Relaxed point defects in Bi2Sn2O7 (Cc)

Each is one defect in a periodic cell, named by the atoms that it adds and removes. Nearby atoms may have rearranged, and its site needn't be the most stable one. Unless it was free, the lattice is the bulk crystal's, which may come from another functional.

Sn in place of one O atom (Bi24O83Sn25, charge +4), loosely relaxed in r2SCAN:
132
Lattice="6.6002 11.3448 -0.0012 6.6002 -11.3448 -0.0012 -4.5139 0 -12.3813" pbc="T T T"
Sn -1.203 1.942 -12.375
Bi 2.419 3.748 -12.362
Sn 2.111 7.537 -12.353
Sn 2.115 -7.487 -12.335
Bi 2.417 -3.763 -12.344
Sn 5.322 -1.853 -12.308
Bi -4.098 -0.016 -12.345
Sn 5.387 5.68 -12.335
O 3.377 9.175 -12.064
O 3.351 -9.162 -12.002
O 3.341 1.586 -12.017
O 3.366 5.979 -11.953
O 3.392 -5.942 -11.947
O 3.325 -1.568 -11.942
O -0.614 -3.786 -11.779
O 5.976 0.024 -11.823
O -0.629 3.814 -11.847
O 5.781 -5.322 -10.439
O -0.862 -1.562 -10.409
O 1.641 0.175 -10.422
O -1.075 1.512 -10.367
O 5.702 2.216 -10.383
O 1.709 7.703 -10.367
O 1.701 -7.409 -10.344
O 5.544 -2.265 -10.315
O 8.931 -0.015 -10.27
O 5.547 5.27 -10.324
O 2.209 -3.793 -9.971
O 2.26 3.727 -10.013
Bi -0.109 -3.482 -9.48
Bi 6.488 0.303 -9.52
Bi -0.097 4.105 -9.51
Sn 6.536 -3.778 -9.315
Sn -0.083 0.016 -9.332
Sn 6.532 3.781 -9.294
Bi 3.486 -9.555 -9.213
Bi 2.931 -5.784 -9.161
Bi 2.942 1.735 -9.231
Bi 3.49 5.471 -9.176
Bi 3.493 -2.073 -9.148
Bi 2.952 9.263 -9.14
O 4.477 -7.546 -8.45
O 4.554 0.003 -8.467
O 4.421 7.576 -8.422
O 0.731 -1.584 -8.298
O -1.887 0.091 -8.319
O 0.921 1.47 -8.257
O 7.327 2.183 -8.285
O 0.774 5.976 -8.296
O 0.93 -6.114 -8.182
O 4.768 -3.705 -8.237
O 7.523 -2.352 -8.203
O 4.781 3.891 -8.221
O 9.575 1.515 -6.869
O 3.041 -2.296 -6.818
O 9.579 -1.564 -6.808
O 3.038 2.289 -6.819
O 3.047 -5.349 -6.698
O 0.29 3.809 -6.688
O 3.07 5.333 -6.733
O 0.306 -3.795 -6.57
O 6.93 -0.031 -6.578
Sn 1.116 -1.926 -6.318
Sn 10.791 -0.022 -6.347
Sn 7.648 1.885 -6.273
Sn 1.114 1.99 -6.284
Sn 1.079 5.688 -6.283
Bi 4.653 -7.353 -6.225
Sn 1.06 -5.686 -6.167
Sn 4.356 -3.777 -6.19
Sn 7.644 -1.934 -6.174
Bi 4.719 0.033 -6.236
Sn 4.358 3.752 -6.198
Bi 4.636 7.392 -6.193
O 5.652 -5.363 -5.874
O 5.639 -2.219 -5.753
O -0.858 -1.402 -5.763
O -0.909 1.415 -5.813
O 5.641 2.171 -5.825
O 5.622 5.365 -5.81
O 1.526 0.022 -5.665
O 8.253 -3.807 -5.637
O 8.211 3.76 -5.642
Sn -0.224 0.081 -4.375
O 7.981 -6.03 -4.252
O 1.522 -2.198 -4.263
O 10.544 -0.09 -4.312
O 1.17 2.325 -4.26
O 3.917 -3.956 -4.196
O 7.871 -1.502 -4.158
O 8.024 1.561 -4.235
O 3.957 3.653 -4.184
O 7.804 5.985 -4.128
O 4.387 -0.044 -3.764
O 4.418 -7.465 -3.714
O 4.444 7.564 -3.71
Bi 8.629 3.56 -3.397
Bi 8.689 -4.127 -3.327
Sn 2.144 -3.819 -3.158
Sn 2.15 3.738 -3.164
Sn 8.865 0.018 -3.15
Bi 5.867 -1.739 -2.983
Bi 2.441 -0.406 -3.025
Bi 5.157 -5.453 -2.881
Bi 5.193 2.019 -2.943
Bi 5.605 5.737 -2.884
Bi 5.428 -9.027 -2.666
Bi 5.177 9.264 -2.654
O 6.715 -3.752 -2.26
O 6.641 3.723 -2.295
O 7.088 -0.083 -2.056
O 9.729 1.582 -2.071
O 3.013 5.33 -2.098
O 6.951 7.53 -2.066
O 7.019 -7.595 -1.997
O 3.14 -5.175 -1.963
O 3.016 -2.273 -2.044
O 9.778 -1.436 -1.971
O 3.133 2.295 -2.04
O 5.265 -1.495 -0.615
O 5.233 1.507 -0.614
O 5.264 6.07 -0.617
O 5.203 -8.928 -0.476
O 5.243 -6.035 -0.547
O 2.617 -0.006 -0.453
O 5.188 8.977 -0.465
O 9.155 -3.757 -0.397
O 9.142 3.793 -0.38
Sn 3.299 5.68 -0.07
Sn 3.346 -1.94 -0.024
Sn 6.565 0.009 -0.034
Sn 9.849 1.885 -0.017

Sn in place of one O atom (Bi24O83Sn25, charge +6), loosely relaxed in r2SCAN:
132
Lattice="6.6002 11.3448 -0.0012 6.6002 -11.3448 -0.0012 -4.5139 0 -12.3813" pbc="T T T"
O 3.391 -6 -12.074
O 3.376 9.138 -12.062
O 3.39 5.987 -11.998
O -0.598 -3.726 -11.87
O 3.416 1.548 -11.91
O 3.418 -9.062 -11.821
O 3.409 -1.493 -11.806
O 5.979 0.028 -11.822
O -0.617 3.784 -11.846
O 1.556 0.153 -10.45
O 1.712 -7.492 -10.355
O 5.717 -5.357 -10.43
O 5.564 -2.344 -10.41
O -0.931 -1.547 -10.414
O 5.57 5.465 -10.356
O 1.742 7.486 -10.35
O -1.086 1.496 -10.342
O 2.236 -3.769 -10.068
O 8.777 -0.052 -10.065
O 2.117 3.807 -10.133
Bi 3.403 -9.445 -9.556
Bi -0.163 -3.507 -9.576
Bi 6.626 -0.311 -9.603
Bi -0.191 4.018 -9.604
Bi 3.401 -2.071 -9.496
Bi 2.712 1.764 -9.511
O 6.333 2.033 -9.441
Sn 6.542 4.058 -9.408
Sn 6.537 -3.834 -9.322
Sn -0.138 -0.022 -9.265
Bi 3.098 5.805 -9.261
Bi 3.07 -5.702 -9.016
Bi 3.194 9.535 -9.018
O 4.377 -7.568 -8.613
O 4.424 7.588 -8.558
O 4.383 0.131 -8.482
O 4.729 -3.779 -8.296
O 7.448 -2.265 -8.275
O 0.741 -1.579 -8.26
O -1.934 -0.051 -8.282
O 0.851 5.999 -8.279
O 0.912 1.454 -8.234
O 4.877 3.777 -8.174
O 1.006 -6.238 -8.1
Sn 5.229 1.76 -7.719
O 6.912 0.401 -7.062
O 2.981 -5.245 -6.78
O 9.506 -1.383 -6.801
O 3.031 5.428 -6.792
O 9.707 1.625 -6.692
O 3.227 2.296 -6.737
O 0.323 -3.795 -6.591
O 3.021 -2.296 -6.583
O 0.423 3.762 -6.605
Bi 4.74 -7.763 -6.232
Sn 4.377 -3.865 -6.239
Sn 0.995 -1.896 -6.237
Sn 7.605 -1.906 -6.234
Sn -2.251 0.024 -6.235
Sn 1.174 1.885 -6.206
Sn 1.051 5.698 -6.234
Bi 4.678 7.521 -6.195
Sn 1.071 -5.671 -6.123
Sn 4.286 4.011 -6.102
Bi 4.126 -0.494 -6.016
Sn 7.85 1.903 -6.029
O 5.873 2.559 -5.999
O 5.604 -2.214 -5.894
O -0.877 1.526 -5.891
O 5.664 -5.377 -5.758
O 8.197 -3.753 -5.654
O -0.98 -1.543 -5.747
O 1.795 -0.032 -5.743
O 5.631 5.476 -5.736
O 8.371 3.812 -5.57
O 7.683 -1.265 -4.32
O 8.049 -6.019 -4.237
O 3.931 -3.938 -4.222
O 1.348 -2.201 -4.196
O 10.518 -0.119 -4.244
O 1.236 2.265 -4.182
O 3.987 3.655 -4.154
O 7.929 1.621 -4.085
O 7.84 6.014 -4.114
O 4.494 -7.613 -3.936
O 4.475 7.558 -3.895
O 4.406 -0.125 -3.828
Bi 8.76 -4.121 -3.291
Bi 8.763 3.638 -3.303
Bi 5.194 -5.513 -3.186
Bi 5.193 9.621 -3.19
Sn 2.168 -3.784 -3.122
Bi 2.139 -0.325 -3.134
Sn 8.789 0.006 -3.146
Sn 2.2 3.757 -3.127
Bi 5.747 -9.273 -2.95
Bi 5.731 -1.735 -2.919
Bi 5.235 2.01 -2.891
Bi 5.685 5.859 -2.942
O 6.696 -3.884 -2.357
O 6.671 3.732 -2.351
O 0.038 -0.069 -2.31
O 2.995 -2.207 -2.091
O 9.769 -1.447 -2.071
O 9.622 1.586 -2.134
O 3.019 5.369 -2.109
O 7.06 -7.731 -2.016
O 3.183 -5.267 -2.043
O 7.067 -0.137 -2.03
O 3.195 2.343 -2.009
O 7.008 7.468 -2.043
O 5.25 -1.458 -0.627
O 5.272 1.506 -0.595
O 5.283 6.046 -0.578
O 5.232 -9.029 -0.544
O 5.326 -5.985 -0.46
O 9.154 -3.78 -0.474
O 2.534 0.016 -0.489
O 5.285 9.138 -0.41
Sn 9.892 1.819 -0.189
O 9.244 3.761 -0.194
Bi 6.819 -4.076 -0.087
Sn 3.311 -1.868 -0.08
Sn 9.867 -1.901 -0.083
Bi 0.192 -0.269 -0.063
Sn 3.311 5.671 -0.091
Sn 6.592 -7.567 -0.003
Sn 3.341 -5.62 -0.021
Sn 6.593 -0.009 -0.048
Sn 3.31 1.886 -0.015
Bi 6.944 3.9 -0.039
Sn 6.591 7.566 -0.013

Sn in place of one O atom (Bi24O83Sn25, charge -2), loosely relaxed in r2SCAN:
132
Lattice="6.6002 11.3448 -0.0012 6.6002 -11.3448 -0.0012 -4.5139 0 -12.3813" pbc="T T T"
Sn 2.102 0.015 -12.38
Sn 2.104 7.546 -12.376
O 3.4 1.586 -12.219
O 3.394 -5.875 -12.111
O 6.14 0.023 -12.144
O 3.35 5.976 -12.063
O 3.392 9.134 -12.07
O 3.41 -1.548 -11.992
O 3.508 -8.828 -11.892
O -0.672 -3.716 -11.881
O -0.523 3.826 -11.923
O 1.475 -6.975 -10.596
O -0.552 1.612 -10.478
O 5.512 2.237 -10.528
O 5.728 -5.397 -10.438
O 5.495 -2.455 -10.443
O -0.831 -1.509 -10.439
O 1.82 0.065 -10.358
O 5.415 5.418 -10.397
O 1.7 7.651 -10.356
O 8.49 -0.427 -10.23
O 2.288 -3.893 -9.987
O 2.247 3.7 -10.023
Bi 3.67 -9.825 -9.734
Bi 6.224 0.144 -9.67
Bi -0.187 -3.562 -9.597
Bi -0.167 3.88 -9.636
Sn 6.358 3.943 -9.428
Sn 6.499 -3.845 -9.333
Sn 0.04 -0.016 -9.313
Bi 2.839 -5.849 -9.16
Bi 3.42 -2.106 -9.121
Bi 3.232 5.545 -9.101
Bi 2.827 9.319 -9.097
Bi 3.03 1.788 -9.044
O 4.453 -7.984 -8.726
Sn 7.86 2.051 -8.463
O 4.491 7.51 -8.524
O 0.783 -1.617 -8.268
O 4.365 -0.048 -8.27
O 4.601 3.916 -8.273
O 0.795 6.002 -8.258
O 0.817 -5.889 -8.23
O 4.76 -3.722 -8.236
O 7.432 -2.351 -8.176
O -1.74 0.111 -8.219
O 0.99 1.406 -8.166
O 2.97 -5.312 -6.754
O 2.983 -2.345 -6.781
O 9.498 -1.369 -6.806
O 3.003 2.312 -6.756
O 2.978 5.314 -6.743
O 0.32 3.752 -6.583
O 0.292 -3.762 -6.496
Bi 4.567 -7.899 -6.245
Sn 1.049 -5.657 -6.16
Sn 7.586 -5.677 -6.244
Sn 4.323 -3.84 -6.212
Sn 1.05 -1.87 -6.249
Sn -2.247 -0.015 -6.216
O 6.85 -0.045 -6.216
Sn 1.09 1.896 -6.151
Sn 4.323 3.789 -6.206
Bi 4.68 7.462 -6.228
Sn 7.615 -1.927 -6.122
Bi 4.662 -0.096 -6.073
O 9.761 1.614 -6.08
Sn 7.632 1.903 -5.912
O 5.611 5.37 -5.871
O 5.584 -2.251 -5.778
O -0.958 -1.557 -5.755
O -0.895 1.536 -5.778
O 5.655 -5.293 -5.722
O 8.261 -3.796 -5.654
O 1.672 -0.008 -5.629
O 5.558 2.227 -5.641
O 8.197 3.858 -5.408
O 7.96 -5.982 -4.22
O 3.887 -3.908 -4.21
O 1.39 -2.175 -4.215
O 10.542 -0.246 -4.201
O 3.918 3.75 -4.209
O 7.875 -1.586 -4.095
O 1.28 2.254 -4.137
O 7.754 6.13 -4.14
O 4.493 -7.556 -3.953
O 7.847 1.609 -3.933
O 4.443 7.554 -3.916
O 4.509 0.061 -3.658
Bi 8.731 -4.015 -3.351
Bi 2.102 -0.206 -3.315
Bi 8.764 3.648 -3.227
Bi 5.214 9.589 -3.19
Bi 5.209 -5.498 -3.125
Sn 2.158 -3.737 -3.123
Sn 8.822 -0.026 -3.093
Bi 5.224 2.089 -3.053
Sn 2.183 3.818 -3.141
Bi 5.666 -9.26 -2.902
Bi 5.706 -1.701 -2.877
Bi 5.686 5.875 -2.912
O 0.034 -0.039 -2.437
O 6.701 -3.814 -2.296
O 6.73 3.885 -2.275
O 9.787 1.56 -2.161
O 7.02 -7.609 -2.09
O 3.117 -5.241 -2.088
O 3.008 -2.172 -2.083
O 9.826 -1.511 -2.055
O 3.175 2.367 -2.059
O 3.034 5.371 -2.099
O 7.093 -0.195 -2.006
O 7 7.516 -2.043
O 5.233 -5.96 -0.697
O 5.313 1.515 -0.651
O 5.291 -8.944 -0.612
O 5.267 -1.459 -0.596
O 5.227 6.172 -0.622
O 9.182 -3.751 -0.504
O 9.189 3.819 -0.478
O 2.558 0.073 -0.379
O 5.342 9.131 -0.44
Sn 6.596 -7.426 -0.077
Sn 3.293 -5.613 -0.061
Sn 3.306 -1.811 -0.079
Sn 3.37 1.926 -0.077
Sn 9.936 1.908 -0.148
Sn 3.316 5.693 -0.088
Bi 6.964 -3.815 -0.029
Sn 9.912 -1.883 -0.036
Bi 6.959 3.688 -0.007
Bi 6.657 11 -0.047

Sn in place of one O atom (Bi24O83Sn25, charge -4), loosely relaxed in r2SCAN:
132
Lattice="6.6002 11.3448 -0.0012 6.6002 -11.3448 -0.0012 -4.5139 0 -12.3813" pbc="T T T"
Sn 2.139 -7.467 -12.377
Sn 2.065 -0.008 -12.367
Sn 2.13 7.546 -12.27
O 3.448 -9 -11.956
O 3.395 1.549 -11.972
O 3.412 -5.895 -11.921
O 3.387 -1.561 -11.944
O -0.574 -3.782 -11.81
O 6.005 0.042 -11.837
O -0.614 3.83 -11.807
O 3.422 6.005 -11.769
O 3.455 9.017 -11.794
O 5.746 -5.319 -10.39
O -0.806 -1.546 -10.413
O -1.014 1.514 -10.356
O 5.641 2.228 -10.361
O 5.577 5.275 -10.366
O 1.705 -7.374 -10.349
O 5.523 -2.274 -10.342
O 1.731 0.045 -10.349
O 1.687 7.629 -10.281
O 2.245 -3.812 -10.09
O 2.223 3.712 -10.067
O 8.742 0.004 -9.748
Bi -0.103 -3.47 -9.529
Bi 6.466 0.302 -9.468
Bi -0.131 4.07 -9.508
Bi 3.482 5.555 -9.422
Sn 6.512 -3.766 -9.278
Sn -0.035 0.013 -9.313
Sn 6.516 3.792 -9.314
Bi 3.461 -9.604 -9.225
Bi 2.959 -5.805 -9.154
Bi 3.468 -2.038 -9.238
Bi 2.929 9.373 -9.183
Bi 3.022 1.805 -9.136
O 4.462 -7.519 -8.558
O 4.489 7.484 -8.619
O 4.41 -0.061 -8.52
O 4.729 -3.691 -8.251
O -1.855 0.095 -8.326
O 0.943 1.478 -8.256
O 7.243 2.207 -8.259
O 4.724 3.868 -8.285
O 0.726 5.977 -8.26
O 0.941 -6.137 -8.195
O 7.483 -2.319 -8.197
O 0.698 -1.566 -8.198
O 9.558 1.564 -6.904
O 2.993 2.336 -6.883
O 3.003 -5.275 -6.767
O 9.549 -1.424 -6.831
O 3.02 -2.251 -6.707
O 3.05 5.378 -6.673
O 0.326 -3.804 -6.582
O 6.851 0.021 -6.617
O 0.356 3.78 -6.574
Sn 4.28 -11.264 -6.321
Sn 7.61 1.902 -6.268
Sn 1.055 5.691 -6.266
Bi 4.659 7.24 -6.306
Bi 4.713 -7.588 -6.15
Sn 1.098 -5.701 -6.17
Sn 4.343 -3.823 -6.208
Sn 1.022 -1.879 -6.164
Sn 7.642 -1.827 -6.185
Bi 4.512 -0.265 -6.177
Sn 1.071 1.872 -6.234
Sn 4.303 3.78 -6.242
O -0.961 1.601 -5.998
O 5.678 5.303 -6.006
O 5.655 -5.375 -5.876
O 5.612 -2.214 -5.907
O -1.001 -1.445 -5.797
O 8.17 -3.748 -5.665
O 1.699 0.007 -5.697
O 5.615 2.28 -5.717
O 8.277 3.735 -5.677
O 10.163 0.211 -4.419
O 1.72 2.427 -4.382
O 7.982 -5.932 -4.22
O 4.037 -3.856 -4.213
O 1.332 -2.445 -4.205
O 7.765 -1.528 -4.153
O 7.713 1.595 -4.191
O 4.08 3.858 -4.18
O 7.924 5.903 -4.154
O 4.707 -0.059 -3.973
O 4.576 7.106 -4.039
O 4.461 -7.493 -3.938
Bi 4.431 9.443 -3.784
Bi 8.622 -3.89 -3.44
Bi 5.451 2 -3.365
Bi 8.841 3.598 -3.306
Sn 2.317 -3.933 -3.154
Bi 2.019 0.508 -3.164
Sn 8.589 0.072 -3.088
Sn 2.276 3.915 -3.1
Bi 5.792 -10.113 -2.896
Bi 5.465 -5.847 -2.861
Bi 5.403 -1.848 -2.837
Bi 5.606 5.705 -2.765
Sn 0.181 -1.745 -2.356
O 6.753 -3.797 -2.323
O 6.775 3.589 -2.304
O 3.195 -5.44 -2.056
O 3.22 5.411 -2.051
O 7.145 -7.269 -1.992
O 3.235 -2.465 -2.008
O 9.588 -1.356 -1.981
O 6.858 -0.032 -2.026
O 9.423 1.627 -2.026
O 3.156 2.401 -2.003
O 7.2 7.285 -1.917
O 5.258 -6.051 -0.537
O 5.226 -1.472 -0.533
O 5.297 6.084 -0.475
O 9.193 -3.736 -0.373
O 2.642 0.045 -0.447
O 5.348 1.617 -0.355
O 9.16 3.793 -0.36
O 5.273 8.986 -0.413
Bi 6.718 -10.922 -0.174
O 5.294 -8.975 -0.17
Sn 9.919 1.914 -0.052
Sn 3.296 -5.648 -0.012
Bi 6.98 -3.755 -0.007
Sn 3.24 -1.896 -0.039
Sn 9.955 -1.84 -0.019
Sn 3.358 1.923 -0.003
Bi 6.845 3.493 -0.034
Sn 3.327 5.71 -0.026

Sn in place of one O atom (Bi24O83Sn25, charge +3, atomic moments summing to 0.7 μB), loosely relaxed in r2SCAN:
132
Lattice="6.6002 11.3448 -0.0012 6.6002 -11.3448 -0.0012 -4.5139 0 -12.3813" pbc="T T T"
Bi 2.424 -3.776 -12.353
Bi -4.116 -0.049 -12.366
Sn -1.204 1.941 -12.381
Bi 2.422 3.751 -12.369
Sn 2.123 -7.486 -12.334
Sn 5.324 -1.85 -12.315
Sn 5.392 5.677 -12.343
Sn 2.116 7.525 -12.341
O 3.386 9.157 -12.05
O 3.359 -9.149 -12.013
O 3.397 -5.938 -11.962
O 3.328 -1.566 -11.952
O 3.346 1.586 -12.028
O 3.373 5.972 -11.953
O -0.623 3.812 -11.854
O -0.61 -3.789 -11.789
O 5.986 0.024 -11.83
O 5.773 -5.325 -10.442
O -0.854 -1.567 -10.415
O 1.649 0.174 -10.431
O -1.073 1.502 -10.38
O 5.7 2.22 -10.389
O 1.694 7.695 -10.365
O 1.702 -7.412 -10.345
O 5.531 -2.27 -10.32
O 5.554 5.276 -10.33
O 8.869 -0.033 -10.059
O 2.225 -3.805 -9.974
O 2.27 3.737 -9.999
Bi -0.104 -3.492 -9.488
Bi 6.484 0.3 -9.502
Bi -0.1 4.1 -9.509
Sn 6.526 -3.778 -9.319
Sn -0.076 0.015 -9.342
Sn 6.529 3.785 -9.301
Bi 3.455 -9.587 -9.242
Bi 2.952 1.74 -9.234
Bi 3.491 5.488 -9.154
Bi 2.94 -5.785 -9.135
Bi 3.484 -2.069 -9.147
Bi 2.93 9.295 -9.144
O 4.499 -7.514 -8.426
O 4.511 -0.009 -8.419
O 4.48 7.545 -8.393
O 0.755 -1.588 -8.318
O -1.889 0.08 -8.341
O 0.922 1.487 -8.281
O 7.304 2.184 -8.281
O 0.763 5.979 -8.294
O 0.928 -6.123 -8.176
O 4.76 -3.713 -8.237
O 7.497 -2.343 -8.207
O 4.784 3.902 -8.22
O 9.555 1.521 -6.893
O 3.045 -2.3 -6.813
O 9.556 -1.559 -6.823
O 3.042 2.295 -6.831
O 3.032 -5.34 -6.704
O 0.297 3.812 -6.687
O 3.053 5.323 -6.743
O 0.319 -3.796 -6.571
O 6.911 -0.026 -6.571
Sn 10.771 -0.014 -6.379
Sn 1.123 -1.927 -6.331
Sn 7.633 1.889 -6.269
Sn 1.119 1.99 -6.3
Sn 1.074 5.696 -6.279
Bi 4.673 -7.391 -6.223
Sn 4.352 -3.788 -6.189
Sn 7.626 -1.931 -6.177
Bi 4.692 0.026 -6.206
Sn 4.355 3.764 -6.199
Sn 7.656 5.652 -6.161
Bi 4.669 7.438 -6.189
O 5.647 -5.37 -5.864
O -0.921 1.434 -5.872
O 5.625 -2.217 -5.754
O -0.884 -1.419 -5.842
O 5.631 2.178 -5.815
O 5.619 5.374 -5.8
O 1.521 0.023 -5.734
O 8.242 -3.799 -5.639
O 8.207 3.757 -5.636
Sn -0.242 0.069 -4.457
O 10.531 -0.074 -4.35
O 1.468 -2.196 -4.261
O 1.175 2.33 -4.275
O 7.985 -6.015 -4.249
O 3.912 -3.95 -4.198
O 7.864 -1.506 -4.159
O 8.019 1.556 -4.232
O 3.948 3.658 -4.191
O 7.804 5.992 -4.126
O 4.456 -7.495 -3.681
O 4.388 -0.024 -3.688
O 4.488 7.577 -3.676
Bi 8.645 3.546 -3.381
Bi 8.705 -4.101 -3.327
Sn 2.143 -3.807 -3.163
Sn 8.873 0.007 -3.156
Sn 2.148 3.746 -3.17
Bi 5.837 -1.727 -2.976
Bi 2.361 -0.373 -2.96
Bi 5.184 2.007 -2.951
Bi 5.169 -5.466 -2.883
Bi 5.61 5.745 -2.888
Bi 5.475 -9.07 -2.645
Bi 5.252 9.281 -2.607
O 6.737 -3.767 -2.263
O 6.682 3.733 -2.281
O 7.092 -0.091 -2.06
O 9.738 1.575 -2.077
O 3.023 5.332 -2.102
O 6.96 7.53 -2.052
O 7.025 -7.59 -2
O 3.143 -5.175 -1.97
O 3.001 -2.262 -2.045
O 9.812 -1.424 -1.976
O 3.12 2.289 -2.047
O 5.267 -1.499 -0.622
O 5.235 1.508 -0.621
O 5.272 6.063 -0.613
O 5.205 -8.92 -0.465
O 5.253 -6.03 -0.549
O 2.637 -0.01 -0.456
O 9.161 -3.756 -0.407
O 9.149 3.791 -0.387
O 5.193 8.966 -0.429
Sn 3.305 5.68 -0.075
Sn 3.348 -1.943 -0.027
Sn 6.568 0.009 -0.042
Sn 9.856 1.883 -0.021

Sn in place of one O atom (Bi24O83Sn25, charge +1, atomic moments summing to 0.7 μB), loosely relaxed in r2SCAN:
132
Lattice="6.6002 11.3448 -0.0012 6.6002 -11.3448 -0.0012 -4.5139 0 -12.3813" pbc="T T T"
Bi 2.439 -3.786 -12.362
Sn 5.359 -1.853 -12.358
Bi 2.437 3.811 -12.352
Sn 5.372 5.689 -12.351
Sn 2.068 7.575 -12.376
Bi -4.304 -0.105 -12.337
Sn -1.235 1.939 -12.286
O 3.346 9.184 -12.1
O 3.37 -5.929 -12.04
O 3.344 -1.559 -11.971
O 3.343 1.589 -12.037
O 3.342 5.992 -11.968
O 3.349 -9.095 -11.933
O -0.675 -3.753 -11.878
O 6.011 0.028 -11.85
O -0.626 3.823 -11.848
O -0.891 -1.542 -10.489
O 1.647 -7.4 -10.404
O 5.735 -5.32 -10.435
O 1.63 0.177 -10.402
O 5.704 2.202 -10.399
O 1.673 7.729 -10.386
O 5.544 -2.241 -10.341
O -1.068 1.538 -10.305
O 5.538 5.303 -10.333
O 8.828 -0.028 -10.091
O 2.214 -3.81 -9.944
O 2.22 3.759 -9.944
Bi -0.179 -3.491 -9.575
Bi 6.46 0.271 -9.526
Bi -0.136 4.108 -9.51
Sn 6.51 -3.758 -9.34
Sn -0.112 -0.007 -9.341
Sn 6.508 3.77 -9.333
Bi 3.427 -9.596 -9.167
Bi 2.909 -5.791 -9.079
Bi 3.414 -2.089 -9.092
Bi 2.893 1.757 -9.132
Bi 3.442 5.491 -9.13
Bi 2.935 9.341 -9.082
O 4.498 0.042 -8.451
O 4.476 -7.576 -8.433
O 0.699 -1.632 -8.367
O 4.433 7.614 -8.447
O 4.742 -3.708 -8.255
O -1.892 0.052 -8.288
O 7.362 2.178 -8.306
O 4.736 3.86 -8.252
O 0.72 5.984 -8.301
O 0.891 -6.173 -8.201
O 7.489 -2.341 -8.205
O 0.89 1.406 -8.198
O 2.929 -5.289 -6.784
O 2.912 -2.396 -6.838
O 9.532 -1.484 -6.774
O 9.621 1.496 -6.805
O 2.996 2.226 -6.753
O 2.962 5.251 -6.809
O 0.216 -3.868 -6.699
O 6.943 -0.006 -6.599
O 0.342 3.737 -6.568
Sn 0.934 -1.982 -6.365
Sn 7.686 1.9 -6.281
Sn 1.017 5.684 -6.286
Bi 4.736 -7.611 -6.185
Sn 4.313 -3.828 -6.205
Sn 7.599 -1.93 -6.182
Bi 4.78 0.174 -6.242
Sn 1.042 1.806 -6.169
Sn 4.299 3.774 -6.209
Sn 7.583 5.63 -6.198
Bi 4.631 7.559 -6.189
Sn 4.325 11.32 -6.238
O 5.613 -5.401 -5.883
O -1.041 -1.641 -5.933
O 5.662 2.238 -5.906
O 5.605 -2.246 -5.793
O 1.555 -0.13 -5.766
O -0.977 1.54 -5.839
O 5.572 5.339 -5.804
O 8.238 -3.795 -5.669
O 8.231 3.762 -5.678
O 1.203 -2.515 -4.341
O 7.941 -5.933 -4.249
O 3.848 -4.044 -4.227
O 7.854 -1.512 -4.153
O 10.545 -0.137 -4.23
O 7.997 1.579 -4.234
O 1.298 2.277 -4.172
O 3.876 3.657 -4.207
Bi 2.885 -1.058 -4.05
O 7.77 5.884 -4.15
O 4.913 0.227 -3.782
O 4.48 -7.532 -3.727
O 4.515 7.711 -3.728
Bi 8.739 -3.986 -3.367
Bi 8.656 3.656 -3.417
Sn 2.12 3.897 -3.166
Sn 2.108 -3.954 -3.128
Sn 8.822 0.04 -3.149
Bi 5.205 -5.571 -2.902
Bi 5.885 -1.683 -2.929
Bi 5.202 2.131 -2.872
Bi 5.582 5.865 -2.883
Bi 5.24 9.663 -2.893
Bi 5.388 -9.327 -2.753
Sn 1.568 0.824 -2.507
O 6.786 -3.747 -2.252
O 6.774 3.884 -2.218
O 6.966 -7.57 -2.067
O 2.991 -2.377 -2.118
O 9.704 1.582 -2.073
O 3.031 5.397 -2.104
O 3.116 -5.362 -2.02
O 9.801 -1.409 -2.017
O 7.124 -0.093 -2.001
O 3.021 2.337 -1.996
O 6.979 7.424 -2.034
O 5.201 -8.979 -0.553
O 5.234 -6.027 -0.56
O 5.244 -1.456 -0.631
O 5.189 1.504 -0.583
O 5.228 6.096 -0.589
O 5.231 9.068 -0.54
O 9.165 -3.743 -0.399
O 2.556 0.047 -0.428
O 9.153 3.791 -0.319
Sn 9.882 -5.656 -0.069
Sn 3.284 -1.885 -0.139
Sn 6.609 -7.511 -0.009
Sn 6.567 0.019 0
Sn 9.85 1.886 -0.026
